Relaxed crystal structures

Na5Co2F12 (P1), relaxed in r2SCAN+U:
{"group": "P1", "cell": {"a": 5.35, "b": 5.653, "c": 7.789, "alpha": 88.86, "beta": 90.1, "gamma": 90.25}, "sites": [["Co", "1a", 0, 0, 0], ["Co", "1a", 0.5116, 0.4879, 0.4846], ["Na", "1a", 0.0027, -0.0255, 0.5078], ["Na", "1a", 0.51, 0.5092, -0.0351], ["Na", "1a", 0.5078, 0.9389, 0.2235], ["Na", "1a", 0.4825, 0.0557, 0.7665], ["Na", "1a", 0.9897, 0.4311, 0.2104], ["F", "1a", 0.098, 0.039, 0.2301], ["F", "1a", 0.8948, 0.9648, 0.7763], ["F", "1a", 0.7206, 0.1868, 0.0422], ["F", "1a", 0.2873, 0.8264, 0.9655], ["F", "1a", 0.1856, 0.2664, 0.9434], ["F", "1a", 0.8141, 0.7361, 0.0678], ["F", "1a", 0.6278, 0.439, 0.6944], ["F", "1a", 0.3921, 0.5363, 0.2703], ["F", "1a", 0.2428, 0.317, 0.5369], ["F", "1a", 0.7835, 0.6533, 0.423], ["F", "1a", 0.6638, 0.219, 0.4197], ["F", "1a", 0.3713, 0.7641, 0.5444]]}

Cs3Co2F10 (Pm), relaxed in r2SCAN+U:
{"group": "Pm", "cell": {"a": 6.674, "b": 6.477, "c": 8.003, "beta": 90.17}, "sites": [["Cs", "1a", 0, 0, 0], ["Cs", "1a", 0.0202, 0, 0.4935], ["Cs", "1b", 0.5097, 0.5, 0.4841], ["Co", "1b", 0.0095, 0.5, 0.2442], ["Co", "1b", 0.0106, 0.5, 0.7464], ["F", "1b", 0.0024, 0.5, 0.9753], ["F", "1b", 0.0185, 0.5, 0.5161], ["F", "2c", 0.1981, 0.3053, 0.7488], ["F", "2c", 0.1995, 0.3014, 0.2458], ["F", "2c", 0.8211, 0.3003, 0.2561], ["F", "2c", 0.8235, 0.3048, 0.7378]]}
